Relaxed point defects in Zn2CdS3 (Cmc21)

Each is one defect in a periodic cell, named by the atoms that it adds and removes. Nearby atoms may have rearranged, and its site needn't be the most stable one. Unless it was free, the lattice is the bulk crystal's, which may come from another functional.

One S vacancy (Cd12S35Zn24, charge +2), loosely relaxed in r2SCAN:
71
Lattice="-11.7706 0 0 -5.8853 -10.1992 0 0 0 12.7923" pbc="T T T"
Cd -11.792 -9.002 0.041
Zn -7.914 -2.285 0.018
Zn -3.858 -2.286 0.019
S -11.772 -4.693 0.669
S -5.883 -1.291 0.656
S -13.9 -7.818 0.878
S -9.673 -7.825 0.877
S -8.041 -4.454 0.884
S -3.748 -4.457 0.883
S -9.717 -1.066 0.877
S -2.055 -1.056 0.872
Zn -13.746 -7.898 3.232
Zn -9.79 -7.899 3.229
Cd -11.76 -4.582 3.219
Zn -7.91 -4.497 3.229
Zn -3.854 -4.503 3.231
Cd -5.871 -1.189 3.21
Zn -9.766 -1.141 3.23
Zn -1.993 -1.13 3.228
S -11.772 -8.929 3.849
S -5.888 -5.477 3.847
S -11.769 -2.119 3.848
Cd -5.866 -7.947 3.864
S -15.508 -9.177 4.072
S -8.016 -9.16 4.063
S -13.86 -5.745 4.065
S -9.672 -5.748 4.063
S -7.969 -2.338 4.068
S -3.784 -2.345 4.064
Zn -15.622 -9.11 6.443
Zn -7.929 -9.108 6.434
Cd -11.784 -9.041 6.396
Zn -13.773 -5.692 6.405
Zn -9.788 -5.697 6.403
Cd -5.904 -5.555 6.442
Zn -7.887 -2.281 6.407
Zn -3.892 -2.285 6.404
Cd -11.786 -2.237 6.394
S -5.887 -8.073 7.031
S -11.775 -4.69 7.044
S -5.884 -1.292 7.064
S -3.784 -4.453 7.247
S -8.01 -4.446 7.249
S -9.689 -1.074 7.248
S -13.856 -7.854 7.252
S -9.696 -7.861 7.252
S -2.096 -1.065 7.253
Cd -5.872 -7.97 9.592
Zn -13.733 -7.9 9.565
Zn -9.804 -7.896 9.566
Cd -11.762 -4.584 9.571
Zn -7.909 -4.495 9.564
Zn -3.852 -4.497 9.563
Zn -9.763 -1.152 9.562
Cd -5.873 -1.179 9.594
Zn -1.995 -1.154 9.568
S -5.885 -5.513 10.225
S -11.764 -2.124 10.235
S -11.772 -8.921 10.292
S -15.551 -9.156 10.416
S -7.983 -9.148 10.41
S -13.864 -5.747 10.435
S -9.671 -5.745 10.433
S -3.785 -2.351 10.475
S -7.975 -2.344 10.476
Zn -15.176 -9.333 12.622
Zn -8.383 -9.324 12.615
Cd -5.899 -5.058 12.649
Zn -13.751 -5.673 12.736
Zn -9.803 -5.676 12.734
Cd -11.777 -2.267 12.739

One S vacancy (Cd12S35Zn24, charge -2), relaxed in r2SCAN:
71
Lattice="-11.7706 0 0 -5.8853 -10.1992 0 0 0 12.7923" pbc="T T T"
Cd -11.845 -9.038 0.004
Zn -7.843 -2.336 0.012
Zn -3.818 -2.297 0.041
Zn -13.878 -5.625 0.058
Zn -9.841 -5.629 0.068
Cd -11.802 -2.097 0.064
Zn -15.873 -8.996 0.473
S -11.85 -4.593 0.655
S -5.853 -1.286 0.663
S -3.969 -4.499 0.795
S -2.092 -0.823 0.803
S -13.846 -7.808 0.894
S -9.832 -7.811 0.886
S -8.01 -4.459 0.873
S -9.606 -1.109 0.885
Cd -5.675 -8.244 2.413
Zn -3.931 -4.558 3.117
Zn -1.978 -1.037 3.139
Zn -13.737 -7.912 3.229
Zn -9.716 -7.914 3.212
Cd -11.753 -4.555 3.2
Zn -7.807 -4.572 3.187
Cd -5.861 -1.176 3.208
Zn -9.697 -1.112 3.215
S -5.86 -5.717 3.744
S -11.72 -8.917 3.904
S -11.752 -2.085 3.864
S -7.832 -9.058 3.962
S -3.75 -2.362 4.007
S -15.45 -9.187 4.14
S -13.855 -5.724 4.07
S -9.67 -5.733 4.073
S -7.929 -2.395 4.081
Zn -7.833 -9.063 6.3
Cd -5.879 -5.697 6.266
Zn -3.867 -2.305 6.345
Zn -15.612 -9.112 6.416
Cd -11.802 -9.017 6.443
Zn -13.785 -5.682 6.409
Zn -9.759 -5.686 6.408
Zn -7.873 -2.304 6.416
Cd -11.751 -2.205 6.406
S -5.848 -8.113 7.09
S -11.763 -4.679 7.08
S -5.858 -1.296 7.073
S -9.656 -7.87 7.235
S -3.823 -4.465 7.24
S -2.094 -1.038 7.204
S -13.871 -7.835 7.34
S -7.936 -4.484 7.255
S -9.65 -1.071 7.334
Zn -9.763 -7.899 9.588
Cd -5.877 -7.949 9.63
Cd -11.755 -4.558 9.638
Zn -7.852 -4.524 9.611
Zn -3.898 -4.508 9.604
Cd -5.861 -1.177 9.632
Zn -2.013 -1.102 9.556
Zn -13.861 -7.911 9.706
Zn -9.774 -1.035 9.7
S -11.799 -8.9 10.245
S -5.869 -5.489 10.281
S -11.785 -2.09 10.276
S -7.999 -9.154 10.403
S -13.862 -5.712 10.479
S -9.676 -5.737 10.479
S -7.972 -2.333 10.457
S -3.768 -2.341 10.457
S -15.633 -9.109 10.694
Zn -7.786 -8.588 12.736
Cd -6.395 -6.381 12.753

One S vacancy (Cd12S35Zn24, charge +1, atomic moments summing to 0.4 μB), relaxed in r2SCAN:
71
Lattice="-11.7706 0 0 -5.8853 -10.1992 0 0 0 12.7923" pbc="T T T"
Cd -11.792 -9.005 0.03
Zn -7.856 -2.341 0.009
Zn -3.902 -2.328 0.015
Cd -5.893 -5.827 0.235
S -11.772 -4.685 0.676
S -5.881 -1.28 0.675
S -13.883 -7.809 0.89
S -9.694 -7.818 0.891
S -7.984 -4.489 0.884
S -3.803 -4.485 0.876
S -9.68 -1.097 0.876
S -2.075 -1.071 0.867
Cd -5.884 -7.826 2.983
Cd -11.76 -4.567 3.231
Zn -7.911 -4.472 3.219
Zn -3.853 -4.474 3.216
Cd -5.87 -1.179 3.228
Zn -9.769 -1.077 3.233
Zn -1.986 -1.07 3.228
Zn -13.786 -7.902 3.256
Zn -9.764 -7.907 3.255
S -11.769 -2.098 3.847
S -11.779 -8.909 3.864
S -5.886 -5.442 3.867
S -15.647 -9.083 3.997
S -7.9 -9.077 4.004
S -13.863 -5.728 4.072
S -9.671 -5.736 4.07
S -7.986 -2.309 4.069
S -3.766 -2.315 4.071
Zn -15.682 -9.071 6.36
Zn -7.879 -9.059 6.365
Cd -11.79 -9.028 6.412
Zn -13.788 -5.677 6.412
Zn -9.767 -5.68 6.41
Cd -5.903 -5.621 6.41
Zn -7.892 -2.296 6.41
Zn -3.893 -2.294 6.413
Cd -11.785 -2.218 6.396
S -5.887 -8.076 7.087
S -11.773 -4.68 7.051
S -5.89 -1.288 7.067
S -13.885 -7.854 7.239
S -9.683 -7.858 7.241
S -9.682 -1.041 7.227
S -2.102 -1.03 7.229
S -7.978 -4.455 7.291
S -3.812 -4.46 7.284
Zn -13.75 -7.902 9.566
Zn -9.787 -7.905 9.569
Cd -5.871 -7.92 9.615
Cd -11.759 -4.571 9.583
Zn -7.852 -4.53 9.632
Zn -3.908 -4.533 9.625
Cd -5.869 -1.189 9.605
Zn -9.758 -1.137 9.551
Zn -2.007 -1.127 9.555
S -11.772 -2.103 10.233
S -11.774 -8.92 10.277
S -15.557 -9.156 10.442
S -7.974 -9.14 10.441
S -9.675 -5.751 10.441
S -13.857 -5.746 10.439
S -5.884 -5.533 10.436
S -3.778 -2.355 10.472
S -7.975 -2.345 10.467
Zn -15.223 -9.309 12.67
Zn -8.302 -9.273 12.673
Zn -9.782 -5.655 12.758
Zn -13.772 -5.648 12.754
Cd -11.773 -2.248 12.752

One S vacancy (Cd12S35Zn24, charge -1, atomic moments summing to 0.5 μB), relaxed in r2SCAN:
71
Lattice="-11.7706 0 0 -5.8853 -10.1992 0 0 0 12.7923" pbc="T T T"
Cd -11.816 -9.025 0.007
Zn -7.811 -8.779 0.021
Zn -13.858 -5.626 0.022
Zn -9.827 -5.626 0.027
Zn -7.853 -2.328 0.009
Zn -3.865 -2.308 0.026
Cd -11.799 -2.15 0.039
Cd -6.203 -6.321 0.09
Zn -15.781 -9.011 0.317
S -11.835 -4.622 0.669
S -5.869 -1.275 0.676
S -3.961 -4.52 0.797
S -2.088 -0.887 0.822
S -13.851 -7.805 0.888
S -9.765 -7.807 0.872
S -7.985 -4.481 0.852
S -9.646 -1.083 0.88
Cd -5.714 -8.117 2.429
Zn -3.917 -4.546 3.131
Zn -13.739 -7.904 3.232
Zn -9.724 -7.909 3.215
Cd -11.753 -4.563 3.224
Zn -7.827 -4.557 3.179
Cd -5.86 -1.179 3.224
Zn -9.727 -1.115 3.217
Zn -1.987 -1.046 3.171
S -5.866 -5.691 3.747
S -7.83 -9.051 3.946
S -11.734 -8.913 3.9
S -11.766 -2.092 3.874
S -15.544 -9.138 4.043
S -3.752 -2.364 4.03
S -13.863 -5.724 4.073
S -9.661 -5.736 4.078
S -7.948 -2.38 4.072
Zn -7.849 -9.071 6.292
Cd -5.886 -5.677 6.276
Zn -15.64 -9.098 6.359
Cd -11.791 -9.015 6.449
Zn -13.793 -5.689 6.416
Zn -9.761 -5.689 6.416
Zn -7.886 -2.301 6.415
Zn -3.867 -2.298 6.377
Cd -11.766 -2.204 6.424
S -5.863 -8.105 7.059
S -11.771 -4.681 7.072
S -5.87 -1.294 7.069
S -2.097 -1.025 7.246
S -13.885 -7.853 7.316
S -9.65 -7.871 7.251
S -7.94 -4.479 7.261
S -3.83 -4.467 7.255
S -9.659 -1.048 7.313
Zn -9.756 -7.898 9.606
Cd -5.862 -7.944 9.578
Cd -11.768 -4.557 9.617
Zn -7.851 -4.53 9.615
Zn -3.919 -4.52 9.615
Cd -5.868 -1.178 9.621
Zn -2 -1.083 9.604
Zn -13.835 -7.917 9.684
Zn -9.768 -1.046 9.68
S -11.785 -8.904 10.254
S -11.775 -2.093 10.271
S -5.887 -5.525 10.361
S -7.959 -9.113 10.469
S -13.868 -5.72 10.46
S -9.686 -5.729 10.462
S -7.974 -2.338 10.458
S -3.775 -2.341 10.46
S -15.626 -9.106 10.654

One Cd vacancy (Cd11S36Zn24, charge -2), relaxed in r2SCAN:
71
Lattice="-11.7706 0 0 -5.8853 -10.1992 0 0 0 12.7923" pbc="T T T"
Zn -15.735 -9.048 0.031
Cd -11.785 -9.016 0.036
Zn -7.814 -9.049 0.033
Zn -13.79 -5.696 0.017
Zn -9.754 -5.698 0.018
Zn -7.899 -2.297 0.011
Zn -3.885 -2.299 0.012
Cd -5.898 -5.752 0.122
Cd -11.782 -2.201 0.058
S -11.767 -4.689 0.647
S -5.887 -1.29 0.668
S -5.886 -8.127 0.792
S -13.872 -7.857 0.857
S -9.682 -7.865 0.853
S -7.977 -4.452 0.857
S -3.8 -4.46 0.851
S -9.667 -1.051 0.855
S -2.116 -1.048 0.858
Zn -9.686 -7.95 3.225
Zn -13.855 -7.943 3.23
Cd -11.748 -4.578 3.208
Zn -7.792 -4.528 3.226
Zn -3.955 -4.541 3.221
Cd -5.874 -1.171 3.238
Zn -9.764 -1 3.226
Zn -1.997 -1.016 3.23
S -11.776 -8.887 3.831
S -5.875 -5.626 3.77
S -11.767 -2.112 3.837
S -15.661 -9.072 4.018
S -7.893 -9.09 4.03
S -13.854 -5.728 4.056
S -9.659 -5.739 4.055
S -3.772 -2.351 4.057
S -7.994 -2.335 4.054
Cd -5.898 -5.696 6.244
Zn -15.677 -9.085 6.289
Zn -7.893 -9.091 6.305
Cd -11.789 -9.012 6.366
Zn -13.79 -5.692 6.39
Zn -9.757 -5.695 6.388
Zn -7.906 -2.304 6.389
Zn -3.884 -2.308 6.394
Cd -11.782 -2.208 6.372
S -5.893 -8.109 7.097
S -11.768 -4.683 7.06
S -5.891 -1.286 7.058
S -13.88 -7.861 7.26
S -9.684 -7.866 7.262
S -7.951 -4.476 7.26
S -3.828 -4.482 7.259
S -9.682 -1.053 7.261
S -2.103 -1.056 7.267
Cd -5.871 -7.967 9.616
Zn -13.776 -7.909 9.595
Zn -9.756 -7.917 9.597
Cd -11.753 -4.568 9.604
Zn -7.854 -4.523 9.601
Zn -3.902 -4.528 9.599
Cd -5.872 -1.171 9.602
Zn -9.763 -1.101 9.597
Zn -1.997 -1.101 9.602
S -11.772 -8.91 10.269
S -5.882 -5.516 10.325
S -11.769 -2.109 10.282
S -7.971 -2.343 10.45
S -15.549 -9.146 10.464
S -7.977 -9.142 10.463
S -13.856 -5.735 10.453
S -9.667 -5.746 10.453
S -3.788 -2.352 10.453

One Cd vacancy (Cd11S36Zn24, charge -1, atomic moments summing to 0.7 μB), relaxed in r2SCAN:
71
Lattice="-11.7706 0 0 -5.8853 -10.1992 0 0 0 12.7923" pbc="T T T"
Zn -15.749 -9.049 0.028
Cd -11.788 -9.016 0.012
Zn -7.813 -9.046 0.03
Zn -13.787 -5.694 0.011
Zn -9.759 -5.698 0.01
Zn -7.894 -2.296 0.01
Zn -3.887 -2.301 0.007
Cd -11.776 -2.209 0.036
Cd -5.902 -5.76 0.102
S -11.768 -4.69 0.649
S -5.881 -1.284 0.664
S -5.889 -8.128 0.839
S -9.67 -1.051 0.848
S -13.874 -7.856 0.857
S -9.683 -7.866 0.858
S -7.977 -4.457 0.851
S -3.801 -4.463 0.855
S -2.107 -1.049 0.856
Zn -13.852 -7.912 3.209
Zn -9.715 -7.903 3.205
Cd -11.742 -4.575 3.197
Zn -7.803 -4.51 3.205
Zn -3.923 -4.535 3.203
Cd -5.884 -1.17 3.218
Zn -1.97 -1.065 3.199
Zn -9.757 -1.022 3.204
S -11.781 -8.887 3.837
S -5.875 -5.579 3.794
S -11.758 -2.112 3.848
S -15.621 -9.102 4.045
S -7.977 -9.141 4.052
S -13.851 -5.72 4.055
S -9.651 -5.728 4.059
S -7.992 -2.332 4.059
S -3.776 -2.338 4.056
Zn -15.669 -9.096 6.328
Zn -7.893 -9.09 6.344
Cd -5.898 -5.678 6.28
Cd -11.794 -9.013 6.383
Zn -13.791 -5.69 6.395
Zn -9.761 -5.695 6.4
Zn -7.901 -2.305 6.398
Zn -3.887 -2.307 6.401
Cd -11.778 -2.22 6.389
S -5.887 -1.284 7.049
S -5.897 -8.109 7.079
S -11.772 -4.691 7.057
S -13.883 -7.856 7.261
S -9.686 -7.869 7.261
S -7.958 -4.476 7.26
S -3.824 -4.478 7.259
S -9.682 -1.061 7.261
S -2.102 -1.056 7.26
Cd -5.87 -7.968 9.611
Zn -13.781 -7.91 9.602
Zn -9.752 -7.915 9.604
Cd -11.751 -4.57 9.603
Zn -7.855 -4.52 9.603
Zn -3.898 -4.525 9.604
Cd -5.874 -1.175 9.597
Zn -9.759 -1.105 9.601
Zn -1.994 -1.103 9.604
S -11.771 -8.911 10.25
S -5.882 -5.519 10.314
S -11.766 -2.11 10.27
S -15.558 -9.147 10.465
S -7.97 -9.142 10.465
S -13.855 -5.736 10.451
S -9.665 -5.745 10.451
S -7.97 -2.343 10.455
S -3.788 -2.348 10.452

One Zn vacancy (Cd12S36Zn23, charge -2), relaxed in r2SCAN:
71
Lattice="-11.7706 0 0 -5.8853 -10.1992 0 0 0 12.7923" pbc="T T T"
Cd -11.939 -8.977 0.027
Zn -7.882 -9.024 0.049
Cd -5.89 -5.755 0.03
Zn -9.779 -5.689 0.019
Zn -3.894 -2.291 0.004
Cd -11.69 -2.102 0.029
Zn -13.761 -5.735 0.052
Zn -7.972 -2.279 0.053
S -5.855 -8.17 0.587
S -11.766 -4.621 0.624
S -5.895 -1.279 0.633
S -9.751 -7.868 0.856
S -13.952 -7.832 0.871
S -7.959 -4.483 0.858
S -3.812 -4.455 0.854
S -9.649 -0.99 0.864
S -2.115 -1.048 0.858
Cd -5.834 -8.011 3.053
Zn -13.761 -7.878 3.13
Zn -9.746 -1.12 3.125
Zn -9.762 -7.916 3.193
Cd -11.759 -4.556 3.162
Zn -7.859 -4.517 3.193
Zn -3.88 -4.511 3.187
Cd -5.888 -1.162 3.164
Zn -2.003 -1.098 3.19
S -11.77 -8.909 3.878
S -5.871 -5.545 3.866
S -11.774 -2.103 3.87
S -15.54 -9.147 4.049
S -7.956 -9.125 4.059
S -13.848 -5.714 4.074
S -9.675 -5.739 4.062
S -7.961 -2.352 4.07
S -3.802 -2.337 4.063
Zn -15.66 -9.091 6.357
Zn -7.878 -9.081 6.395
Cd -11.795 -9.028 6.412
Zn -13.772 -5.686 6.405
Zn -9.776 -5.691 6.404
Cd -5.891 -5.657 6.405
Zn -7.895 -2.293 6.401
Zn -3.899 -2.289 6.405
Cd -11.781 -2.22 6.405
S -5.879 -8.102 7.087
S -11.767 -4.682 7.081
S -5.892 -1.289 7.089
S -13.875 -7.849 7.247
S -9.681 -1.061 7.244
S -9.683 -7.863 7.251
S -7.976 -4.464 7.253
S -3.8 -4.46 7.256
S -2.106 -1.053 7.255
Zn -13.837 -7.95 9.609
Zn -9.758 -7.92 9.603
Cd -11.768 -4.565 9.643
Zn -7.866 -4.507 9.606
Zn -3.878 -4.529 9.611
Zn -1.995 -1.094 9.61
Zn -9.752 -1.031 9.606
Cd -5.78 -8.038 9.676
Cd -5.899 -1.168 9.657
S -11.771 -8.898 10.248
S -11.769 -2.1 10.244
S -5.883 -5.53 10.25
S -3.786 -2.35 10.443
S -15.522 -9.164 10.511
S -7.976 -9.131 10.458
S -13.855 -5.743 10.461
S -9.665 -5.747 10.452
S -7.991 -2.356 10.464

One Zn vacancy (Cd12S36Zn23, charge -1, atomic moments summing to 0.7 μB), relaxed in r2SCAN:
71
Lattice="-11.7706 0 0 -5.8853 -10.1992 0 0 0 12.7923" pbc="T T T"
Zn -7.872 -9.037 0.011
Zn -13.808 -5.699 0.006
Zn -9.79 -5.69 0.011
Cd -5.914 -5.725 0.017
Zn -7.961 -2.288 0.014
Zn -3.892 -2.29 0.008
Cd -11.722 -2.119 0.003
S -5.85 -8.142 0.606
S -11.788 -4.646 0.637
S -5.902 -1.293 0.644
S -9.731 -7.867 0.856
S -13.885 -7.822 0.884
S -7.984 -4.473 0.863
S -3.826 -4.456 0.86
S -9.65 -1.015 0.862
S -2.108 -1.037 0.858
Cd -5.849 -8 3.086
Zn -9.739 -1.113 3.138
Zn -13.772 -7.896 3.173
Zn -9.759 -7.913 3.201
Cd -11.758 -4.554 3.187
Zn -7.864 -4.515 3.203
Zn -3.884 -4.507 3.201
Cd -5.88 -1.174 3.183
Zn -2.001 -1.095 3.195
S -11.77 -8.912 3.865
S -5.874 -5.538 3.865
S -11.765 -2.095 3.859
S -15.547 -9.147 4.062
S -7.958 -9.126 4.063
S -13.851 -5.724 4.066
S -9.676 -5.74 4.06
S -7.963 -2.347 4.068
S -3.788 -2.337 4.068
Zn -15.66 -9.094 6.389
Zn -7.882 -9.079 6.404
Cd -11.793 -9.03 6.413
Zn -13.779 -5.688 6.406
Zn -9.773 -5.693 6.405
Cd -5.898 -5.654 6.408
Zn -7.894 -2.296 6.404
Zn -3.894 -2.292 6.411
Cd -11.777 -2.217 6.405
S -5.881 -8.1 7.085
S -11.769 -4.683 7.064
S -5.89 -1.291 7.077
S -9.689 -7.862 7.257
S -13.872 -7.85 7.253
S -7.98 -4.463 7.259
S -3.804 -4.464 7.255
S -9.678 -1.065 7.251
S -2.101 -1.052 7.253
Zn -13.839 -7.955 9.606
Zn -9.755 -7.914 9.604
Cd -11.767 -4.561 9.618
Zn -7.87 -4.511 9.606
Zn -3.884 -4.52 9.604
Cd -5.89 -1.174 9.636
Zn -1.995 -1.099 9.603
Zn -9.743 -1.018 9.606
Cd -5.77 -8.033 9.663
S -11.773 -8.903 10.241
S -5.883 -5.528 10.249
S -11.764 -2.097 10.241
S -7.969 -9.133 10.448
S -13.859 -5.744 10.449
S -7.986 -2.352 10.447
S -15.524 -9.16 10.548
S -9.677 -5.744 10.455
S -3.784 -2.347 10.457
Cd -11.876 -9.022 12.787

One interstitial S atom (Cd12S37Zn24, charge -2), loosely relaxed in r2SCAN:
73
Lattice="-11.7706 0 0 -5.8853 -10.1992 0 0 0 12.7923" pbc="T T T"
Zn -3.905 -2.258 0.009
Zn -9.76 -5.684 0.077
Zn -13.794 -5.708 0.184
Cd -11.766 -2.225 0.369
S -5.873 -8.082 0.627
S -5.897 -1.258 0.7
S -9.66 -7.9 0.775
S -11.75 -4.731 0.846
S -7.925 -4.421 0.761
S -13.867 -7.907 0.915
S -3.829 -4.418 0.872
S -9.599 -1.019 0.94
S -2.15 -1.009 0.891
Zn -9.719 -7.954 3.092
Zn -7.807 -4.462 3.068
Cd -5.848 -7.98 3.174
Zn -13.799 -7.912 3.237
Zn -3.927 -4.487 3.186
Cd -5.904 -1.115 3.248
Zn -2.018 -1.1 3.221
Zn -9.764 -1.088 3.272
Cd -11.732 -4.649 3.48
S -5.898 -5.519 3.785
S -11.784 -2.048 3.834
S -11.752 -8.85 3.881
S -9.423 -5.838 3.88
S -7.953 -9.126 4.013
S -14.032 -5.782 4.012
S -3.826 -2.322 4.046
S -15.565 -9.142 4.133
S -7.975 -2.347 4.075
S -11.655 -4.837 6.074
Zn -9.632 -5.742 6.243
Zn -7.945 -8.993 6.338
Cd -6.072 -5.639 6.309
Cd -11.826 -8.893 6.437
Zn -7.96 -2.243 6.422
Zn -3.942 -2.249 6.393
Zn -15.685 -9.06 6.479
Zn -13.83 -5.515 6.459
Cd -11.908 -2.315 6.494
S -5.959 -1.195 7.02
S -5.932 -8.059 7.054
S -4.07 -4.46 7.116
S -2.231 -0.879 7.165
S -9.695 -7.792 7.271
S -13.918 -7.74 7.299
S -8.055 -4.403 7.279
S -9.778 -1.058 7.3
S -13.18 -3.636 8.415
Zn -3.554 -4.404 9.462
Zn -1.86 -1.489 9.476
Cd -5.891 -7.957 9.615
Zn -13.749 -7.85 9.633
Zn -9.685 -7.923 9.612
Zn -7.795 -4.512 9.611
Cd -5.84 -1.139 9.553
Zn -9.745 -1.088 9.654
Cd -11.655 -4.478 10.079
S -11.74 -8.884 10.23
S -5.776 -5.482 10.174
S -7.941 -9.23 10.373
S -15.523 -9.105 10.446
S -7.921 -2.318 10.427
S -9.578 -5.757 10.516
S -3.84 -2.303 10.502
S -13.889 -5.834 10.7
S -11.625 -1.881 10.682
Zn -7.853 -9.109 12.673
Cd -5.843 -5.625 12.68
Zn -15.649 -9.098 12.769
Cd -11.796 -9.019 12.762
Zn -7.879 -2.243 12.753

One interstitial S atom (Cd12S37Zn24, charge -1, atomic moments summing to 0.7 μB), loosely relaxed in r2SCAN:
73
Lattice="-11.7706 0 0 -5.8853 -10.1992 0 0 0 12.7923" pbc="T T T"
Zn -13.793 -5.707 0.138
Zn -9.763 -5.683 0.095
Cd -11.78 -2.194 0.33
S -5.882 -8.077 0.646
S -5.866 -1.28 0.67
S -9.681 -7.885 0.821
S -11.763 -4.703 0.803
S -7.946 -4.424 0.82
S -3.835 -4.432 0.833
S -13.866 -7.903 0.881
S -9.61 -1.021 0.919
S -2.163 -1.011 0.894
Zn -9.766 -7.939 3.14
Zn -7.856 -4.47 3.137
Zn -3.973 -4.477 3.144
Zn -13.814 -7.958 3.2
Cd -5.876 -7.962 3.191
Zn -9.762 -1.088 3.244
Cd -5.885 -1.148 3.22
Zn -2.034 -1.084 3.222
Cd -11.789 -4.608 3.435
S -5.924 -5.506 3.839
S -11.79 -2.04 3.838
S -11.781 -8.886 3.876
S -14.045 -5.797 3.919
S -9.541 -5.8 3.946
S -7.982 -9.112 4.039
S -15.591 -9.145 4.112
S -7.979 -2.332 4.071
S -3.812 -2.34 4.066
S -11.773 -4.848 6.141
Zn -13.917 -5.709 6.279
Zn -9.701 -5.721 6.309
Cd -11.809 -8.974 6.426
Zn -7.953 -8.973 6.364
Cd -6.019 -5.608 6.378
Zn -7.938 -2.258 6.411
Zn -3.905 -2.273 6.415
Cd -11.844 -2.135 6.427
Zn -15.687 -9.069 6.454
S -5.928 -1.258 7.042
S -5.924 -8.057 7.057
S -3.94 -4.487 7.173
S -2.231 -0.869 7.218
S -13.9 -7.81 7.279
S -9.724 -7.793 7.282
S -8.059 -4.413 7.284
S -9.715 -1.037 7.308
S -12.829 -3.647 8.245
Zn -3.645 -4.49 9.511
Zn -1.874 -1.235 9.53
Cd -5.867 -7.955 9.61
Zn -13.734 -7.855 9.621
Zn -9.729 -7.921 9.612
Zn -7.801 -4.495 9.613
Cd -5.819 -1.179 9.575
Zn -9.747 -1.085 9.657
Cd -11.572 -4.473 10.122
S -11.746 -8.915 10.236
S -5.788 -5.481 10.198
S -7.948 -9.166 10.417
S -15.516 -9.099 10.45
S -3.745 -2.342 10.432
S -9.533 -5.78 10.543
S -7.928 -2.317 10.451
S -13.827 -5.786 10.625
S -11.676 -1.875 10.636
Zn -7.874 -9.091 12.734
Cd -5.886 -5.626 12.714
Zn -15.661 -9.091 12.773
Cd -11.788 -9.032 12.771
Zn -7.871 -2.256 12.783
Zn -3.879 -2.283 12.752

One interstitial Cd atom (Cd13S36Zn24, charge +2), relaxed in r2SCAN:
73
Lattice="-11.7706 0 0 -5.8853 -10.1992 0 0 0 12.7923" pbc="T T T"
Zn -13.795 -5.671 0.006
Zn -9.784 -5.669 0.008
Cd -5.916 -5.612 0.018
Zn -7.912 -2.279 0.008
Zn -3.902 -2.28 0.013
Zn -15.691 -9.082 0.084
Zn -7.894 -9.079 0.085
Cd -11.801 -8.99 0.072
Cd -11.799 -2.165 0.11
S -11.786 -4.661 0.617
S -5.904 -1.262 0.608
S -5.903 -8.062 0.686
S -8.005 -4.441 0.843
S -3.81 -4.45 0.833
S -13.894 -7.825 0.853
S -9.694 -7.829 0.851
S -9.678 -1.047 0.886
S -2.137 -1.041 0.889
Cd -5.881 -1.195 3.143
Cd -5.88 -7.959 3.214
Zn -13.789 -7.889 3.191
Zn -9.76 -7.897 3.187
Cd -11.772 -4.56 3.166
Zn -7.891 -4.493 3.176
Zn -3.909 -4.497 3.166
Zn -9.766 -1.113 3.209
Zn -2.019 -1.107 3.213
S -11.78 -8.912 3.776
S -5.902 -5.5 3.842
S -11.783 -2.112 3.875
S -13.875 -5.718 4.025
S -9.687 -5.731 4.025
S -7.973 -2.332 4.038
S -3.807 -2.343 4.043
S -15.56 -9.14 4.051
S -7.985 -9.131 4.053
Cd -11.807 -9.169 6.241
Zn -15.732 -9.152 6.349
Zn -13.866 -5.639 6.319
Zn -9.71 -5.645 6.317
Zn -7.83 -9.144 6.352
Cd -5.912 -5.617 6.363
Zn -7.905 -2.305 6.352
Zn -3.922 -2.3 6.356
Cd -11.8 -2.134 6.392
S -5.89 -8.082 7.062
S -11.782 -4.685 7.108
S -5.911 -1.321 7.072
S -9.699 -7.873 7.242
S -13.88 -7.859 7.251
S -3.826 -4.451 7.251
S -7.985 -4.449 7.257
S -9.677 -1.071 7.264
S -2.14 -1.062 7.264
Cd -11.781 -6.843 8.481
Cd -5.886 -7.932 9.596
Zn -7.884 -4.488 9.588
Zn -3.914 -4.493 9.582
Cd -5.89 -1.197 9.605
Zn -9.739 -1.101 9.59
Zn -2.057 -1.105 9.591
Zn -13.978 -7.971 9.694
Zn -9.581 -7.978 9.691
Cd -11.764 -4.28 9.836
S -11.784 -8.876 10.25
S -5.902 -5.497 10.262
S -11.787 -1.924 10.344
S -13.846 -5.725 10.413
S -9.712 -5.741 10.417
S -15.652 -9.177 10.524
S -7.903 -9.176 10.524
S -7.992 -2.335 10.46
S -3.802 -2.344 10.464
